Relaxed point defects in LaSr2Ta3O11 (Imm2)

Each is one defect in a periodic cell, named by the atoms that it adds and removes. Nearby atoms may have rearranged, and its site needn't be the most stable one. Unless it was free, the lattice is the bulk crystal's, which may come from another functional.

Ta in place of one O atom (La4O43Sr8Ta13, charge +7), loosely relaxed in r2SCAN:
68
Lattice="-7.9745 5.6492 0 7.9745 5.6492 0 1.9936 2.8246 -10.5629" pbc="T T T"
O 0.05 5.539 -10.539
Sr -0.062 8.46 -10.454
Ta -1.984 11.184 -10.509
O 3.964 11.317 -10.504
O 3.724 5.41 -10.366
Ta -2.024 5.66 -10.444
O -0.09 11.311 -10.422
O 2.095 7.18 -9.7
O -2.033 9.589 -9.288
O 5.946 9.642 -9.304
O 1.916 12.928 -9.339
O -1.789 6.833 -8.967
O 1.983 10.015 -9.008
O 5.362 6.538 -8.8
Ta 3.395 6.34 -8.592
O 2.488 4.63 -8.061
O 3.891 8.299 -8.061
O 7.961 8.568 -7.903
Ta 2.012 2.73 -7.811
O -3.992 8.115 -7.833
O 0.031 8.423 -7.747
Ta 5.965 8.523 -7.657
Ta -2.06 8.419 -7.629
Ta 1.888 8.748 -7.582
O 2.256 6.872 -6.988
Sr -0.062 5.744 -6.732
O -2.143 4.226 -6.435
Sr -4.035 5.84 -6.295
O -2.03 9.788 -6.323
Sr -0.049 11.376 -6.286
O -1.968 7.161 -6.185
O 5.994 7.257 -6.213
O -6.074 7.549 -6.159
O 2.031 9.758 -6.074
Sr 4.166 5.616 -5.845
O 0.159 4.459 -4.503
La 6.033 8.643 -4.268
O 0.136 7.198 -4.163
La -2.012 8.448 -4.215
O -0.043 9.928 -4.226
O -4.06 7.047 -4.083
O 4.022 9.904 -4.076
O 3.864 4.207 -3.962
O 3.973 7.062 -3.978
O 7.906 7.085 -3.936
La 1.951 2.759 -3.823
La 2.036 8.665 -3.789
Ta 0.035 5.712 -3.064
Ta -3.947 5.65 -2.796
O -1.955 5.691 -2.8
Ta -0.067 11.182 -2.841
O -6.007 5.481 -2.725
Ta 3.966 5.677 -2.67
O 5.931 5.448 -2.631
O 1.936 5.659 -2.614
O -0.053 3.772 -2.033
O 0.001 9.649 -1.481
O -4.167 7.116 -1.363
O 3.987 7.072 -1.294
O -3.933 4.353 -1.163
O -0.084 6.843 -1.176
O -0.032 0.991 -1.052
O 3.817 4.346 -0.985
Ta -0.159 2.783 -0.52
Sr 2.004 5.918 -0.082
Ta -0.036 8.415 -0.059
Sr -5.938 5.538 -0.019
Sr 5.872 5.588 -0.003

Ta in place of one O atom (La4O43Sr8Ta13, charge -1), loosely relaxed in r2SCAN:
68
Lattice="-7.9745 5.6492 0 7.9745 5.6492 0 1.9936 2.8246 -10.5629" pbc="T T T"
Sr -3.985 8.317 -10.504
Sr -0.002 8.469 -10.514
Sr 7.976 8.474 -10.54
Sr 3.987 8.609 -10.46
O 3.987 11.283 -10.544
Ta 5.911 5.646 -10.414
Ta 2.065 5.656 -10.42
O 2.024 4.139 -9.205
O -1.917 7.084 -9.216
O 5.915 7.156 -9.177
O -2.017 9.802 -9.164
O 1.911 9.88 -9.172
O 6.051 9.88 -9.188
O 1.923 12.734 -9.249
O 2.054 7.142 -9.146
O -3.988 8.313 -7.858
O 0 8.457 -7.793
O 7.975 8.459 -7.847
O 3.988 8.64 -7.791
Ta 1.988 2.761 -7.748
Ta -2.002 8.409 -7.692
Ta 1.988 8.528 -7.656
Ta 5.994 8.529 -7.686
O 2.027 4.135 -6.391
Sr -3.982 5.608 -6.399
Sr 0.045 5.678 -6.38
Sr 3.99 5.675 -6.365
O -6.012 7.08 -6.369
Sr -0.056 11.262 -6.388
O -1.933 4.182 -6.288
O -1.989 7.104 -6.298
O 2.025 7.178 -6.277
O 5.969 7.17 -6.323
O -2.054 9.766 -6.324
O 1.959 9.823 -6.251
La 1.994 2.799 -4.451
La -2.029 8.47 -4.297
La 6.017 8.485 -4.294
O 0.034 4.28 -4.194
O 3.974 4.282 -4.188
O -3.987 7.007 -4.202
O 7.957 7.008 -4.2
O -0.064 7.076 -4.169
O 4.063 7.076 -4.166
La 1.991 8.473 -4.226
O -0.079 9.872 -4.193
O 4.048 9.868 -4.192
Ta -4 5.614 -2.855
O 1.998 5.961 -2.882
O 1.994 11.019 -2.903
Ta 0.02 11.265 -2.852
Ta 0.033 5.668 -2.845
Ta 3.97 5.675 -2.841
O -1.99 5.625 -2.668
O 5.978 5.625 -2.649
Ta 1.995 2.81 -1.491
O 0.26 1.364 -1.4
O 0.27 4.267 -1.396
O 3.687 4.266 -1.404
O -4.254 7.011 -1.397
O -3.998 4.29 -1.332
O -0.01 6.956 -1.295
O 4.005 6.967 -1.295
O 0.013 9.928 -1.342
O -1.956 2.837 -0.151
O -2.033 8.475 -0.163
Ta -3.928 2.819 -0.02
Ta -0.06 8.457 -0.027

Ta in place of one O atom (La4O43Sr8Ta13, charge -3), loosely relaxed in r2SCAN:
68
Lattice="-7.9745 5.6492 0 7.9745 5.6492 0 1.9936 2.8246 -10.5629" pbc="T T T"
Sr -3.994 8.492 -10.494
O 3.97 11.078 -10.503
Ta -1.984 5.648 -10.443
O 0.002 11.506 -10.443
O 0.036 5.883 -10.337
O 1.868 4.041 -9.335
O 1.866 9.668 -9.348
O -1.88 9.789 -9.276
O 5.715 7.016 -9.151
O 6.176 9.754 -9.153
O 2.333 6.926 -9.111
O -2.268 7.058 -9.071
O 2.202 12.613 -9.113
O 7.976 8.11 -7.857
O 0.004 8.158 -7.909
Ta 1.988 2.774 -7.753
Ta 2.013 8.432 -7.786
Ta -1.982 8.452 -7.753
O 3.993 8.71 -7.817
O -4 8.775 -7.836
Ta 5.971 8.44 -7.733
Sr 3.98 5.512 -6.821
Sr -0.062 5.74 -6.497
Sr 0.034 11.402 -6.457
O 1.826 4.135 -6.42
O 2.099 7.055 -6.392
O -1.849 9.822 -6.374
O 1.876 9.751 -6.414
O -1.885 4.113 -6.325
Sr -3.971 5.498 -6.308
O -5.827 7.134 -6.326
O 5.847 7.077 -6.33
O -2.124 7.184 -6.31
O 3.93 4.483 -4.425
La 1.802 8.225 -4.395
La 6.192 8.348 -4.354
La 2.05 2.823 -4.349
O -0.208 6.977 -4.29
O 8.105 6.982 -4.287
La -2.028 8.605 -4.343
O -3.94 7.126 -4.18
O 0.075 4.204 -4.127
O 0.09 9.866 -4.104
O 3.888 9.865 -4.087
O 6.02 5.476 -2.878
Ta 3.991 5.672 -2.896
O -2.01 5.508 -2.767
Ta -0.016 5.636 -2.84
Ta -3.992 5.741 -2.767
O 1.937 5.735 -2.823
Ta 0.022 11.286 -2.81
O -5.966 5.946 -2.644
Ta 3.969 8.453 -2.481
O -0.255 1.496 -1.463
O -0.145 7.147 -1.468
O -3.717 7.181 -1.434
O 3.907 4.333 -1.32
O 0.055 4.409 -1.222
O -4.065 4.52 -1.155
O 4.07 6.88 -1.203
O 0.108 10.057 -1.222
O 1.996 2.588 -0.121
Sr -2.001 5.667 -0.06
Ta -0.025 2.818 -0.009
Ta 3.993 2.853 -0.022
Sr 2.015 5.647 -0.01
Sr 5.974 5.596 -0.039
Ta 0.033 8.456 0

Ta in place of one O atom (La4O43Sr8Ta13, charge +2, atomic moments summing to 0.8 μB), loosely relaxed in r2SCAN:
68
Lattice="-7.9745 5.6492 0 7.9745 5.6492 0 1.9936 2.8246 -10.5629" pbc="T T T"
Sr -3.981 8.263 -10.456
Sr -0.049 8.505 -10.479
Sr 8.01 8.503 -10.507
Sr 3.979 8.555 -10.541
O 3.988 11.135 -10.508
Ta 1.895 5.684 -10.407
Ta -1.901 11.325 -10.38
O -1.995 7.151 -9.293
O 2.117 7.218 -9.303
O 5.86 7.252 -9.321
O 1.999 12.789 -9.332
O 1.885 4.274 -9.151
O -1.887 9.965 -9.081
O 1.764 9.975 -9.143
O 6.221 10.003 -9.127
O 7.967 8.32 -7.856
O -3.983 8.468 -7.891
O 3.985 8.75 -7.892
O 0.003 8.319 -7.831
Ta 1.979 2.755 -7.74
Ta 5.97 8.55 -7.68
Ta 1.992 8.564 -7.669
Ta -1.991 8.399 -7.649
O 1.974 4.1 -6.394
Sr -3.985 5.579 -6.375
Sr 3.995 5.581 -6.388
Sr 0.036 5.693 -6.427
O -5.956 7.067 -6.395
O 2.083 7.158 -6.353
O 5.885 7.181 -6.384
Sr -0.058 11.328 -6.405
O -1.931 4.18 -6.277
O -2.02 7.108 -6.306
O -1.973 9.756 -6.289
O 1.927 9.803 -6.277
La 1.999 2.74 -4.466
La 1.999 8.34 -4.256
La 5.991 8.58 -4.265
O 0.08 4.268 -4.195
O 3.921 4.269 -4.19
O 7.821 7.017 -4.181
La -1.996 8.574 -4.238
O 3.865 9.924 -4.15
O -3.85 7.027 -4.143
O -0.109 7.03 -4.124
O 4.118 7.03 -4.093
O 0.118 9.924 -4.145
Ta -3.954 5.643 -2.813
Ta 0.035 5.621 -2.845
Ta 3.958 5.628 -2.824
O 1.995 5.992 -2.834
Ta -0.029 11.292 -2.827
O -5.983 6.135 -2.692
O -1.974 5.367 -2.644
O 5.966 5.361 -2.629
Ta 2 2.449 -1.536
O 0.545 4.046 -1.483
O 3.433 4.038 -1.48
O -4.241 4.228 -1.4
O 0.256 9.867 -1.414
O -0.006 1.369 -1.311
O -3.979 7.003 -1.281
O -0.087 6.826 -1.216
O 4.069 6.825 -1.197
O -2.001 3.03 -0.301
O -1.992 8.666 -0.293
Ta -0.012 8.448 -0.038
Ta 3.996 8.46 -0.009

Ta in place of one O atom (La4O43Sr8Ta13, charge +4, atomic moments summing to 0.8 μB), loosely relaxed in r2SCAN:
68
Lattice="-7.9745 5.6492 0 7.9745 5.6492 0 1.9936 2.8246 -10.5629" pbc="T T T"
Ta 5.961 11.274 -10.557
Sr -0.056 8.505 -10.461
Sr 3.979 8.546 -10.531
Sr 8.01 8.502 -10.503
O 3.986 11.142 -10.497
Ta 1.824 5.689 -10.391
Sr -3.977 8.215 -10.449
Ta -1.831 11.318 -10.348
O 5.881 7.253 -9.357
O 1.986 12.791 -9.352
O -1.983 7.141 -9.294
O 2.082 7.231 -9.342
O 1.861 4.309 -9.143
O -1.855 9.993 -9.055
O 1.759 9.99 -9.14
O 6.223 10.006 -9.131
O 7.966 8.322 -7.873
O -3.982 8.466 -7.918
O 3.985 8.727 -7.912
Ta 1.976 2.744 -7.758
O 0.001 8.321 -7.829
Ta 1.99 8.564 -7.659
Ta 5.972 8.55 -7.673
Ta -1.99 8.385 -7.63
Sr 0.037 5.688 -6.457
O 1.976 4.092 -6.412
Sr -3.982 5.576 -6.405
Sr 3.997 5.577 -6.415
O -5.956 7.059 -6.418
O 2.082 7.153 -6.364
O 5.894 7.179 -6.387
Sr -0.061 11.316 -6.428
O -1.93 4.177 -6.283
O -2.026 7.103 -6.292
O -1.982 9.747 -6.285
O 1.936 9.799 -6.275
La 2 2.733 -4.522
La 1.999 8.343 -4.277
La 6.013 8.569 -4.284
O 0.079 4.272 -4.167
O 3.919 4.278 -4.161
O 7.828 7.031 -4.156
La -2.013 8.569 -4.244
O 0.126 9.933 -4.151
O 3.865 9.934 -4.153
O -3.853 7.048 -4.108
O -0.104 7.039 -4.129
O 4.114 7.045 -4.104
Ta 0.036 5.661 -2.868
Ta 3.952 5.674 -2.851
Ta -3.949 5.617 -2.831
O 1.995 5.996 -2.821
Ta -0.031 11.268 -2.845
O -5.98 6.196 -2.697
O -1.984 5.423 -2.614
O 5.978 5.419 -2.608
Ta 2.001 2.452 -1.558
O 0.642 3.966 -1.473
O 3.329 3.951 -1.468
O -4.233 4.233 -1.394
O 0.246 9.866 -1.417
O 0.166 1.377 -1.243
O -0.081 6.816 -1.205
O 4.059 6.818 -1.19
O -4.148 7.011 -1.204
O -1.991 3.022 -0.302
O -2.009 8.656 -0.285
Ta 0.018 8.432 -0.029

Ta in place of one O atom (La4O43Sr8Ta13, charge +6, atomic moments summing to 0.8 μB), loosely relaxed in r2SCAN:
68
Lattice="-7.9745 5.6492 0 7.9745 5.6492 0 1.9936 2.8246 -10.5629" pbc="T T T"
O 3.815 5.429 -10.475
O 0.05 5.507 -10.462
Sr -0.063 8.485 -10.472
Ta -1.987 11.203 -10.507
O 3.972 11.313 -10.519
Ta -2.002 5.651 -10.441
O -0.08 11.304 -10.416
O 2.078 7.349 -9.689
O -2.054 9.598 -9.277
O 5.948 9.633 -9.301
O 1.93 12.916 -9.346
O -1.822 6.835 -8.967
O 1.975 10.063 -8.989
O 5.357 6.585 -8.858
Ta 3.314 6.259 -8.643
O 2.433 4.563 -8.072
O 3.885 8.306 -8.023
O 7.945 8.502 -7.917
Ta 1.988 2.689 -7.798
O -4 8.095 -7.818
O 0.008 8.44 -7.77
Ta 5.922 8.476 -7.675
Ta -2.067 8.42 -7.632
Ta 1.893 8.705 -7.626
O 2.185 6.834 -6.992
Sr -0.086 5.716 -6.734
O -2.153 4.19 -6.441
Sr -4.035 5.814 -6.295
O -2.044 9.786 -6.319
Sr -0.036 11.342 -6.295
O -1.967 7.156 -6.182
O 6.024 7.234 -6.205
O -6.085 7.528 -6.131
O 2.027 9.711 -6.095
Sr 4.163 5.667 -5.888
O 0.148 4.444 -4.471
La 6.046 8.635 -4.274
La -2.012 8.454 -4.224
O -0.046 9.949 -4.214
O -4.069 7.052 -4.079
O 0.137 7.198 -4.144
O 4.034 9.911 -4.085
O 3.879 4.224 -3.994
O 3.964 7.082 -3.997
O 7.935 7.112 -3.908
La 1.959 2.79 -3.788
La 2.031 8.677 -3.836
Ta 0.035 5.712 -3.03
Ta -3.944 5.654 -2.792
O -1.955 5.711 -2.808
Ta -0.059 11.205 -2.817
O -5.997 5.47 -2.709
O 5.938 5.494 -2.651
Ta 3.975 5.689 -2.69
O 1.951 5.637 -2.626
O -0.051 3.853 -1.928
O -0.024 9.674 -1.465
O -4.116 7.091 -1.355
O 3.993 7.069 -1.302
O -3.908 4.338 -1.167
O -0.066 6.848 -1.183
O -0.034 1.019 -1.042
O 3.86 4.342 -1.036
Ta -0.135 2.809 -0.421
Sr 2.021 5.891 -0.074
Sr -5.932 5.541 -0.014
Sr 5.888 5.59 -0.008
Ta -0.022 8.414 -0.048

Ta in place of one Sr atom (La4O44Sr7Ta13, charge +3), relaxed in r2SCAN:
68
Lattice="-7.9745 5.6492 0 7.9745 5.6492 0 1.9936 2.8246 -10.5629" pbc="T T T"
Sr 3.95 8.471 -10.558
O 3.991 5.419 -10.473
Ta -1.97 5.653 -10.507
Sr 0.036 8.429 -10.526
Sr 8.017 8.452 -10.476
O 3.983 11.12 -10.459
Ta -1.977 11.239 -10.5
O 5.94 7.23 -9.409
O -1.963 7.176 -9.262
O 1.768 4.188 -9.195
O 2.016 7.107 -9.243
O 1.786 9.858 -9.169
O 1.978 12.745 -9.208
O 6.166 9.92 -9.112
O -1.744 9.959 -9.074
O -3.976 8.324 -8.04
O 3.978 8.801 -7.99
Ta 2.068 2.825 -7.757
Ta 2.041 8.484 -7.757
O 7.943 8.302 -7.664
Ta 5.934 8.447 -7.748
Ta -2.032 8.454 -7.729
O 0.007 8.324 -7.641
O 5.392 6.856 -6.658
O 2.538 4.376 -6.546
Sr 0.034 5.653 -6.483
Sr -0.025 11.326 -6.486
Sr -3.995 5.572 -6.405
O 2.502 6.989 -6.377
O -2.031 7.192 -6.312
O -5.949 7.253 -6.252
O 1.945 9.695 -6.284
O -2.472 9.916 -6.348
O -1.964 3.991 -6.239
Ta 3.978 5.636 -5.916
O 3.861 4.384 -4.315
O 4.145 6.849 -4.3
La 1.999 8.393 -4.271
La -2.006 8.524 -4.278
O 0.183 4.257 -4.205
O -0.062 7.026 -4.204
O 7.783 7.012 -4.191
O 0.023 9.886 -4.209
La 1.979 2.602 -4.131
La -1.949 3.033 -4.103
O -3.879 7.06 -4.059
O 3.906 9.861 -4.143
Ta -0.029 11.253 -2.85
O -1.973 5.328 -2.77
Ta -3.983 5.608 -2.789
Ta 0.053 5.649 -2.849
O -6.001 5.895 -2.838
O 2.013 5.96 -2.776
O 5.955 5.334 -2.687
Ta 3.987 5.579 -2.67
O 3.701 4.074 -1.545
O -4.211 4.171 -1.385
O 0.22 4.221 -1.391
O 0.203 9.881 -1.369
O -0.116 1.319 -1.34
O 4.106 6.92 -1.284
O -0.12 6.959 -1.31
O -3.885 6.862 -1.218
O -1.998 2.973 -0.114
Sr -5.997 5.599 -0.053
O -2.01 8.641 -0.127
Ta 0.02 2.797 -0.011
Ta -0.005 8.457 -0.007

Ta in place of one La atom (La3O44Sr8Ta13, charge +2), loosely relaxed in r2SCAN:
68
Lattice="-7.9745 5.6492 0 7.9745 5.6492 0 1.9936 2.8246 -10.5629" pbc="T T T"
O 0.008 5.764 -10.47
Sr -3.949 8.437 -10.536
Sr -0.014 8.445 -10.547
Sr 4.011 8.465 -10.505
Ta -1.99 11.276 -10.548
Ta 5.992 11.281 -10.542
O 0 11.42 -10.468
O 1.934 9.739 -9.313
O 1.918 4.126 -9.246
O -2.167 7.033 -9.17
O 5.814 7.031 -9.172
O -1.934 9.807 -9.222
O 6.049 9.813 -9.222
O 2.174 6.98 -9.149
O 2.197 12.579 -9.069
Ta 1.995 2.773 -7.861
O -0.018 8.266 -7.859
O 7.989 8.268 -7.91
O 4.005 8.631 -7.787
O -4.002 8.656 -7.823
Ta 1.997 8.441 -7.716
Ta 5.991 8.435 -7.692
Ta -2.014 8.462 -7.688
Sr -0.009 5.758 -6.558
Sr -3.996 5.518 -6.5
Sr 3.973 5.588 -6.452
O 1.915 9.778 -6.36
Sr 0.018 11.326 -6.38
O -1.851 4.116 -6.288
O 2.049 7.122 -6.326
O 5.981 7.148 -6.265
O -2.127 7.154 -6.272
O -1.962 9.771 -6.27
O 1.893 4.009 -6.243
O -5.911 7.228 -6.221
Ta 1.999 2.807 -4.663
O -0.043 6.967 -4.268
La 2 8.412 -4.281
La -2.008 8.468 -4.268
La 5.985 8.504 -4.27
O 4.042 7.005 -4.194
O 3.98 9.915 -4.218
O 0.474 1.472 -4.113
O 3.48 4.122 -4.109
O 0.002 9.869 -4.124
O 0.518 4.071 -4
O -4.474 7.167 -4.042
O -1.973 5.516 -3.005
O 5.966 5.52 -2.969
Ta 0.049 5.645 -2.863
Ta -4.029 5.631 -2.821
Ta 3.943 5.652 -2.82
Ta 0.051 11.282 -2.804
O -5.98 5.422 -2.582
O 1.987 6.005 -2.636
O -0.208 7.082 -1.456
O -0.205 1.398 -1.398
O -3.782 6.983 -1.359
O 4.158 6.997 -1.362
O -3.934 4.291 -1.329
O 3.976 4.303 -1.318
O 0.001 4.38 -1.267
O -0.036 10.025 -1.224
O 1.991 2.648 -0.111
O 1.989 8.333 -0.135
Ta 0.005 2.845 -0.037
Sr 5.942 5.634 -0.037
Ta -0.014 8.415 -0.041

La in place of one Sr atom (La9O88Sr15Ta24, charge +1), loosely relaxed in r2SCAN:
136
Lattice="-11.9618 5.6492 0 1.9936 -8.4737 10.5629 -1.9936 8.4737 10.5629" pbc="T T T"
O -3.996 1.38 1.346
O -7.965 4.27 1.344
O -1.993 -0.001 2.689
O -9.968 5.649 2.688
Ta -3.982 -0.001 2.85
Ta 0.001 0 2.844
Ta -7.979 5.65 2.85
O 0.003 -1.328 4.226
O -7.972 1.301 4.246
O -3.985 1.326 4.235
Sr -9.966 2.818 4.164
Sr -5.98 2.825 4.159
Sr -1.995 2.83 4.165
O -7.977 4.323 4.235
O -3.987 4.347 4.246
O -11.964 6.977 4.226
La 0.001 0 6.247
La -7.963 0.007 6.27
La -3.986 0.002 6.255
La -7.974 5.648 6.255
La -3.998 5.642 6.269
O -5.986 -1.427 6.377
O -1.991 -1.426 6.389
O -9.967 1.408 6.401
O -5.981 1.425 6.386
O -1.991 1.433 6.384
O -9.969 4.216 6.386
O -5.979 4.225 6.387
O -1.994 4.242 6.403
O -9.969 7.076 6.386
O -5.975 7.077 6.376
Ta -1.994 -2.825 7.723
Ta -9.968 2.822 7.725
Ta -5.981 2.825 7.723
Ta -1.993 2.826 7.725
Ta -9.968 8.473 7.723
O -3.991 -2.824 7.8
O -0.001 -2.833 7.805
O -7.975 2.82 7.802
O -3.986 2.828 7.802
O -11.96 8.48 7.804
O -7.971 8.472 7.8
O -1.999 -4.179 9.232
O -5.991 -1.467 9.22
O -1.994 -1.468 9.226
O -9.968 -1.447 9.192
O -9.969 1.472 9.235
O -5.983 1.468 9.224
O -1.99 1.47 9.228
O -9.97 4.176 9.229
O -5.978 4.179 9.226
O -1.992 4.175 9.237
O -9.968 7.113 9.222
O -5.97 7.115 9.219
O -1.992 7.093 9.19
O -9.962 9.825 9.234
O 0 -5.651 10.545
O -7.98 0.003 10.547
O -3.991 0.002 10.534
O 0.001 -0.002 10.545
O -7.97 5.648 10.535
O -3.981 5.646 10.547
O -11.961 11.299 10.545
Ta -1.994 -5.653 10.564
Sr -7.964 -2.824 10.576
Sr -3.992 -2.82 10.571
Sr -0.003 -2.817 10.569
Ta -9.97 0.008 10.573
Ta -5.983 0.001 10.567
Ta -1.995 0 10.564
Sr -7.968 2.83 10.571
Sr -3.993 2.818 10.571
Ta -9.965 5.648 10.563
Ta -5.978 5.649 10.567
Ta -1.991 5.641 10.572
Sr -11.958 8.466 10.569
Sr -7.97 8.469 10.571
Sr -3.997 8.472 10.576
Ta -9.967 11.301 10.564
O -1.98 -4.202 11.92
O -9.968 -1.452 11.889
O -5.98 -1.446 11.905
O -2.004 -1.44 11.91
O -9.979 1.448 11.923
O -5.99 1.445 11.91
O -2.001 1.436 11.914
O -9.956 4.213 11.916
O -5.971 4.205 11.911
O -1.983 4.202 11.924
O -9.96 7.091 11.906
O -5.98 7.096 11.904
O -1.992 7.102 11.887
O -9.979 9.853 11.921
O -3.982 -2.809 13.273
O 0.001 -2.78 13.263
O -7.979 2.843 13.275
O -3.981 2.803 13.274
O -11.961 8.433 13.262
O -7.979 8.455 13.272
Ta -1.998 -2.826 13.396
Ta -9.967 2.828 13.402
Ta -5.98 2.825 13.414
Ta -1.993 2.822 13.401
Ta -9.964 8.476 13.396
Sr -7.978 0.006 14.723
Sr -3.996 0.001 14.704
Sr -3.983 5.644 14.723
Sr -7.965 5.651 14.705
O -5.986 -1.5 14.8
O -1.948 -1.464 14.794
La 0 0 14.792
O -9.971 1.526 14.812
O -5.985 1.502 14.802
O -1.946 1.463 14.799
O -5.976 4.148 14.802
O -1.991 4.123 14.812
O -10.013 4.187 14.8
O -10.014 7.113 14.793
O -5.974 7.149 14.801
La -9.958 2.819 16.839
La -5.981 2.825 16.823
La -2.001 2.83 16.838
O -0.001 -1.352 16.88
O -3.981 1.397 16.941
O -7.98 4.253 16.94
O -11.959 7.001 16.882
O -7.976 1.403 16.954
O -3.984 4.247 16.953
Ta -3.989 -0.002 18.281
Ta 0 0 18.318
Ta -7.973 5.65 18.281
O -1.988 0.002 18.36
O -9.973 5.646 18.359
O -3.983 1.36 19.784
O -7.978 4.288 19.783
O -5.98 2.825 21.113
